Relaxed structures from a DFT study of the etch step (*Si)GeBr3 + H2O(g) → *SiH + GeBr3(OH)(g) (H2O breaking the last Ge-Si back bond) on Si(111), with one H on each top Si atom

They can include metastable forms, forms that only their symmetry keeps from distorting, and reference structures, such as a clean host or a free molecule. Many lattices were held, and may come from another functional. Learned potentials proposed many of the starting structures, and made any amorphous part.

A slab (3 Br, 1 Ge, 19 H, 1 O and 54 Si atoms), relaxed in r2SCAN+rVV10 with the first 27 atoms held:
78
Lattice="11.531 0 0 -5.7655 9.9861 0 0 0 27.5" pbc="T T F"
H 1.922 1.11 6
H 5.765 1.11 6
H 9.609 1.11 6
H 0 4.438 6
H 3.844 4.438 6
H 7.687 4.438 6
H -1.922 7.767 6
H 1.922 7.767 6
H 5.766 7.767 6
Si 1.922 1.11 7.496
Si 5.765 1.11 7.496
Si 9.609 1.11 7.496
Si 0 4.438 7.496
Si 3.844 4.438 7.496
Si 7.687 4.438 7.496
Si -1.922 7.767 7.496
Si 1.922 7.767 7.496
Si 5.766 7.767 7.496
Si 0 0 8.28
Si 3.844 0 8.28
Si 7.687 0 8.28
Si -1.922 3.329 8.28
Si 1.922 3.329 8.28
Si 5.766 3.329 8.28
Si -3.844 6.657 8.28
Si 0 6.657 8.28
Si 3.844 6.657 8.28
Si 0.001 0.005 10.623
Si 3.845 0.003 10.627
Si 7.688 -0.001 10.621
Si -1.917 3.327 10.623
Si 1.921 3.327 10.637
Si 5.765 3.329 10.634
Si 0.006 6.654 10.627
Si 3.845 6.654 10.634
Si 7.681 6.654 10.625
Si 0 2.218 11.427
Si 3.845 2.222 11.433
Si 7.692 2.218 11.4
Si -1.923 5.55 11.391
Si 1.928 5.544 11.435
Si 5.763 5.544 11.439
Si -3.842 8.874 11.394
Si 0.001 8.874 11.4
Si 3.846 8.878 11.399
Si 7.7 2.213 13.741
Si -1.925 5.555 13.728
Si -3.838 8.872 13.732
Si -0.001 8.873 13.743
Si 3.846 8.886 13.739
Si -0.003 2.216 13.782
Si 3.847 2.188 13.802
Si 1.898 5.56 13.803
Si 5.786 5.557 13.811
Si 1.908 1.085 14.53
Si 5.798 1.095 14.521
Si 9.608 1.105 14.533
Si -0.032 4.438 14.526
Si 3.84 4.432 14.512
Si 7.716 4.421 14.523
Si -1.922 7.765 14.509
Si 1.928 7.795 14.522
Si 5.767 7.797 14.52
H 1.899 1.014 16.015
H 5.852 1.062 16.01
H 9.578 1.086 16.023
H 7.779 4.394 16.011
H -0.111 4.483 16.008
H -1.927 7.761 16.004
H 1.929 7.853 16.012
H 5.774 7.87 16.008
Ge 3.847 4.42 16.957
O 0.095 2.406 17.589
H 0.603 3.188 17.84
Br 3.866 2.31 17.934
Br 1.994 5.444 17.944
Br 5.65 5.505 17.923
H 0.511 1.692 18.082

A slab (3 Br, 1 Ge, 19 H, 1 O and 54 Si atoms), relaxed in r2SCAN+rVV10 with the first 27 atoms held:
78
Lattice="11.531 0 0 -5.7655 9.9861 0 0 0 27.5" pbc="T T F"
H 1.922 1.11 6
H 5.765 1.11 6
H 9.609 1.11 6
H 0 4.438 6
H 3.844 4.438 6
H 7.687 4.438 6
H -1.922 7.767 6
H 1.922 7.767 6
H 5.766 7.767 6
Si 1.922 1.11 7.496
Si 5.765 1.11 7.496
Si 9.609 1.11 7.496
Si 0 4.438 7.496
Si 3.844 4.438 7.496
Si 7.687 4.438 7.496
Si -1.922 7.767 7.496
Si 1.922 7.767 7.496
Si 5.766 7.767 7.496
Si 0 0 8.28
Si 3.844 0 8.28
Si 7.687 0 8.28
Si -1.922 3.329 8.28
Si 1.922 3.329 8.28
Si 5.766 3.329 8.28
Si -3.844 6.657 8.28
Si 0 6.657 8.28
Si 3.844 6.657 8.28
Si 0 0.003 10.628
Si 3.844 0.001 10.628
Si 7.689 0 10.627
Si -1.919 3.328 10.629
Si 1.923 3.329 10.631
Si 5.766 3.327 10.629
Si -3.844 6.657 10.623
Si 0.001 6.655 10.625
Si 3.843 6.658 10.628
Si 0.004 2.22 11.422
Si 3.845 2.218 11.42
Si 7.69 2.219 11.412
Si -1.923 5.548 11.407
Si 1.922 5.548 11.418
Si 5.767 5.548 11.407
Si -3.844 8.875 11.408
Si 0.001 8.874 11.405
Si 3.846 8.877 11.413
Si 0.001 2.227 13.779
Si 3.856 2.221 13.776
Si 7.694 2.22 13.762
Si -1.923 5.547 13.753
Si 1.92 5.549 13.768
Si 5.771 5.548 13.753
Si -3.842 8.866 13.757
Si 0.004 8.872 13.751
Si 3.845 8.876 13.764
Si 1.929 1.099 14.506
Si 5.779 1.098 14.518
Si 9.612 1.107 14.528
Si -0.005 4.449 14.534
Si 3.85 4.447 14.516
Si 7.69 4.44 14.523
Si -1.916 7.764 14.518
Si 1.924 7.768 14.524
Si 5.766 7.763 14.524
H 1.936 1.036 16.009
H 5.794 1.07 16.01
H 9.606 1.106 16.024
H 7.688 4.442 16.018
H -0.035 4.469 16.024
H 3.879 4.471 16.005
H -1.916 7.765 16.013
H 1.915 7.78 16.018
H 5.769 7.759 16.019
H 1.939 2.387 17.222
O 1.742 3.253 17.613
Br 4.91 2.67 18.447
Br 3.114 5.973 18.691
Ge 2.913 3.713 18.835
Br 2.159 3.141 20.907

A slab (3 Br, 1 Ge, 19 H, 1 O and 54 Si atoms), relaxed in r2SCAN+rVV10 with the first 27 atoms held:
78
Lattice="11.531 0 0 -5.7655 9.9861 0 0 0 27.5" pbc="T T F"
H 1.922 1.11 6
H 5.765 1.11 6
H 9.609 1.11 6
H 0 4.438 6
H 3.844 4.438 6
H 7.687 4.438 6
H -1.922 7.767 6
H 1.922 7.767 6
H 5.766 7.767 6
Si 1.922 1.11 7.496
Si 5.765 1.11 7.496
Si 9.609 1.11 7.496
Si 0 4.438 7.496
Si 3.844 4.438 7.496
Si 7.687 4.438 7.496
Si -1.922 7.767 7.496
Si 1.922 7.767 7.496
Si 5.766 7.767 7.496
Si 0 0 8.28
Si 3.844 0 8.28
Si 7.687 0 8.28
Si -1.922 3.329 8.28
Si 1.922 3.329 8.28
Si 5.766 3.329 8.28
Si -3.844 6.657 8.28
Si 0 6.657 8.28
Si 3.844 6.657 8.28
Si -0.001 0.002 10.626
Si 3.843 0.005 10.623
Si 7.687 -0.001 10.62
Si -1.921 3.326 10.626
Si 1.922 3.328 10.635
Si 5.766 3.332 10.636
Si 0.006 6.652 10.623
Si 3.847 6.655 10.636
Si 7.683 6.656 10.624
Si 0.001 2.219 11.422
Si 3.845 2.222 11.43
Si 7.688 2.215 11.409
Si -1.922 5.55 11.391
Si 1.928 5.545 11.433
Si 5.767 5.548 11.444
Si -3.841 8.876 11.393
Si -0.002 8.873 11.384
Si 3.842 8.878 11.409
Si -1.923 5.558 13.728
Si -3.831 8.872 13.729
Si -0.014 8.865 13.717
Si 0.001 2.218 13.776
Si 3.847 2.192 13.797
Si 7.689 2.212 13.755
Si 1.902 5.56 13.8
Si 5.798 5.565 13.818
Si 3.84 8.878 13.755
Si 1.913 1.084 14.529
Si 5.783 1.076 14.518
Si 9.608 1.106 14.524
Si -0.03 4.441 14.527
Si 3.851 4.439 14.5
Si 7.725 4.423 14.525
Si -1.922 7.765 14.519
Si 1.905 7.793 14.52
Si 5.776 7.806 14.522
H 1.913 1.006 16.016
H 5.793 0.999 16.005
H 9.599 1.101 16.019
H 7.812 4.389 16.007
H -0.102 4.48 16.014
H -1.904 7.775 16.009
H 1.847 7.839 16.008
H 5.793 7.912 16.003
Ge 3.85 4.426 16.922
O 7.481 6.564 17.582
H 6.563 6.786 17.783
Br 5.671 3.344 17.886
Br 2.004 3.396 17.863
Br 3.874 6.548 17.894
H 7.583 5.685 17.962

A slab (3 Br, 1 Ge, 19 H, 1 O and 54 Si atoms), relaxed in r2SCAN+rVV10 with the first 27 atoms held:
78
Lattice="11.531 0 0 -5.7655 9.9861 0 0 0 27.5" pbc="T T F"
H 1.922 1.11 6
H 5.765 1.11 6
H 9.609 1.11 6
H 0 4.438 6
H 3.844 4.438 6
H 7.687 4.438 6
H -1.922 7.767 6
H 1.922 7.767 6
H 5.766 7.767 6
Si 1.922 1.11 7.496
Si 5.765 1.11 7.496
Si 9.609 1.11 7.496
Si 0 4.438 7.496
Si 3.844 4.438 7.496
Si 7.687 4.438 7.496
Si -1.922 7.767 7.496
Si 1.922 7.767 7.496
Si 5.766 7.767 7.496
Si 0 0 8.28
Si 3.844 0 8.28
Si 7.687 0 8.28
Si -1.922 3.329 8.28
Si 1.922 3.329 8.28
Si 5.766 3.329 8.28
Si -3.844 6.657 8.28
Si 0 6.657 8.28
Si 3.844 6.657 8.28
Si 3.843 0.005 10.625
Si 7.69 0 10.627
Si 11.529 0 10.626
Si -1.922 3.328 10.619
Si 1.926 3.327 10.636
Si 5.763 3.326 10.636
Si 0.008 6.656 10.623
Si 3.845 6.658 10.635
Si 7.684 6.657 10.623
Si -0.002 2.221 11.406
Si 3.844 2.218 11.445
Si 7.691 2.22 11.41
Si 1.928 5.545 11.431
Si 5.764 5.545 11.428
Si -1.919 5.551 11.381
Si -3.841 8.875 11.396
Si -0.002 8.876 11.393
Si 3.845 8.877 11.423
Si -1.917 5.565 13.713
Si -3.833 8.871 13.734
Si -0.01 8.874 13.731
Si -0.003 2.222 13.751
Si 3.843 2.182 13.82
Si 7.694 2.221 13.756
Si 1.902 5.561 13.799
Si 5.794 5.56 13.794
Si 3.847 8.877 13.777
Si 1.89 1.084 14.526
Si 5.797 1.086 14.531
Si 9.613 1.114 14.523
Si -0.029 4.439 14.517
Si 3.849 4.435 14.494
Si 7.727 4.44 14.515
Si -1.919 7.765 14.517
Si 1.906 7.792 14.526
Si 5.785 7.788 14.53
H 1.792 1.019 16.005
H 5.868 1.029 16.013
H 9.615 1.125 16.018
H -0.097 4.465 16.006
H 7.802 4.474 16.002
H -1.918 7.727 16.007
H 1.838 7.834 16.014
H 5.848 7.823 16.018
Ge 3.867 4.445 16.915
O 3.73 0.16 17.449
H 3.345 0.997 17.742
H 4.565 0.109 17.926
Br 2.058 3.327 17.88
Br 5.715 3.411 17.874
Br 3.815 6.551 17.876

A slab (3 Br, 1 Ge, 19 H, 1 O and 54 Si atoms), relaxed in r2SCAN+rVV10 with the first 27 atoms held:
78
Lattice="11.531 0 0 -5.7655 9.9861 0 0 0 27.5" pbc="T T F"
H 1.922 1.11 6
H 5.765 1.11 6
H 9.609 1.11 6
H 0 4.438 6
H 3.844 4.438 6
H 7.687 4.438 6
H -1.922 7.767 6
H 1.922 7.767 6
H 5.766 7.767 6
Si 1.922 1.11 7.496
Si 5.765 1.11 7.496
Si 9.609 1.11 7.496
Si 0 4.438 7.496
Si 3.844 4.438 7.496
Si 7.687 4.438 7.496
Si -1.922 7.767 7.496
Si 1.922 7.767 7.496
Si 5.766 7.767 7.496
Si 0 0 8.28
Si 3.844 0 8.28
Si 7.687 0 8.28
Si -1.922 3.329 8.28
Si 1.922 3.329 8.28
Si 5.766 3.329 8.28
Si -3.844 6.657 8.28
Si 0 6.657 8.28
Si 3.844 6.657 8.28
Si 3.842 0.001 10.63
Si -1.923 3.332 10.619
Si 1.926 3.33 10.633
Si 5.765 3.331 10.633
Si 0.006 6.653 10.628
Si 3.845 6.654 10.634
Si 7.683 6.661 10.631
Si -5.761 9.983 10.622
Si 1.922 9.985 10.62
Si -0.003 2.219 11.391
Si 3.847 2.221 11.429
Si 7.691 2.217 11.398
Si 1.927 5.544 11.439
Si 5.764 5.546 11.438
Si -1.923 5.551 11.398
Si -3.842 8.878 11.424
Si 0 8.874 11.398
Si 3.845 8.878 11.399
Si -0.008 2.218 13.728
Si 7.698 2.213 13.739
Si -1.924 5.557 13.739
Si -0.004 8.868 13.74
Si 3.846 8.879 13.739
Si 3.85 2.193 13.796
Si 1.902 5.556 13.81
Si 5.788 5.561 13.81
Si -3.84 8.875 13.777
Si 1.897 1.112 14.516
Si 5.796 1.09 14.517
Si 9.614 1.106 14.509
Si -0.029 4.421 14.518
Si 3.847 4.431 14.514
Si 7.715 4.42 14.522
Si -1.915 7.764 14.533
Si 1.925 7.793 14.523
Si 5.76 7.793 14.54
H 5.851 1.058 16.005
H 9.619 1.112 16.004
H 1.834 1.161 16
H -0.089 4.381 16.006
H 7.774 4.386 16.011
H -1.888 7.749 16.024
H 5.731 7.846 16.025
H 1.924 7.855 16.013
Ge 3.837 4.42 16.961
O -3.861 9.083 17.644
H -3.57 9.982 17.836
Br 3.902 2.303 17.949
Br 1.99 5.433 17.928
Br 5.656 5.499 17.918
H -4.084 8.709 18.502

A slab (3 Br, 1 Ge, 19 H, 1 O and 54 Si atoms), relaxed in r2SCAN+rVV10 with the first 27 atoms held:
78
Lattice="11.531 0 0 -5.7655 9.9861 0 0 0 27.5" pbc="T T F"
H 1.922 1.11 6
H 5.765 1.11 6
H 9.609 1.11 6
H 0 4.438 6
H 3.844 4.438 6
H 7.687 4.438 6
H -1.922 7.767 6
H 1.922 7.767 6
H 5.766 7.767 6
Si 1.922 1.11 7.496
Si 5.765 1.11 7.496
Si 9.609 1.11 7.496
Si 0 4.438 7.496
Si 3.844 4.438 7.496
Si 7.687 4.438 7.496
Si -1.922 7.767 7.496
Si 1.922 7.767 7.496
Si 5.766 7.767 7.496
Si 0 0 8.28
Si 3.844 0 8.28
Si 7.687 0 8.28
Si -1.922 3.329 8.28
Si 1.922 3.329 8.28
Si 5.766 3.329 8.28
Si -3.844 6.657 8.28
Si 0 6.657 8.28
Si 3.844 6.657 8.28
Si 3.842 0.002 10.63
Si -1.923 3.332 10.618
Si 1.926 3.33 10.633
Si 5.765 3.331 10.633
Si 0.004 6.654 10.629
Si 3.844 6.653 10.635
Si 7.682 6.659 10.631
Si -5.762 9.983 10.622
Si 1.921 9.984 10.62
Si -0.003 2.218 11.39
Si 3.847 2.222 11.431
Si 7.691 2.217 11.398
Si 1.927 5.544 11.441
Si 5.763 5.545 11.44
Si -1.923 5.55 11.398
Si -3.842 8.877 11.421
Si -0.001 8.875 11.399
Si 3.845 8.877 11.399
Si -0.008 2.218 13.727
Si 7.697 2.215 13.738
Si -1.923 5.557 13.738
Si -0.005 8.87 13.74
Si 3.846 8.878 13.74
Si 3.849 2.196 13.799
Si 1.901 5.556 13.813
Si 5.787 5.561 13.812
Si -3.839 8.875 13.774
Si 1.897 1.112 14.515
Si 5.796 1.091 14.518
Si 9.614 1.106 14.508
Si -0.03 4.421 14.518
Si 3.846 4.433 14.522
Si 7.716 4.422 14.522
Si -1.916 7.764 14.532
Si 1.924 7.794 14.524
Si 5.761 7.794 14.54
H 5.856 1.058 16.006
H 9.62 1.111 16.002
H 1.833 1.152 16
H -0.091 4.381 16.006
H 7.776 4.386 16.01
H -1.892 7.747 16.022
H 1.924 7.856 16.014
H 5.738 7.851 16.025
Ge 3.849 4.421 16.972
O -3.805 9.09 17.695
H 2.212 0.017 17.879
Br 2.002 5.429 17.944
Br 5.67 5.5 17.925
Br 3.92 2.301 17.953
H -4.07 8.734 18.549

A free molecule (3 Br, 1 Ge, 1 H and 1 O atoms), relaxed in r2SCAN+rVV10:
6
pbc="F F F"
Ge -0.08 -0.015 0.304
Br -0.785 -2.186 0.286
Br 2.058 0.061 1.102
Br -1.462 1.281 1.544
O -0.152 0.668 -1.311
H 0.421 0.191 -1.924
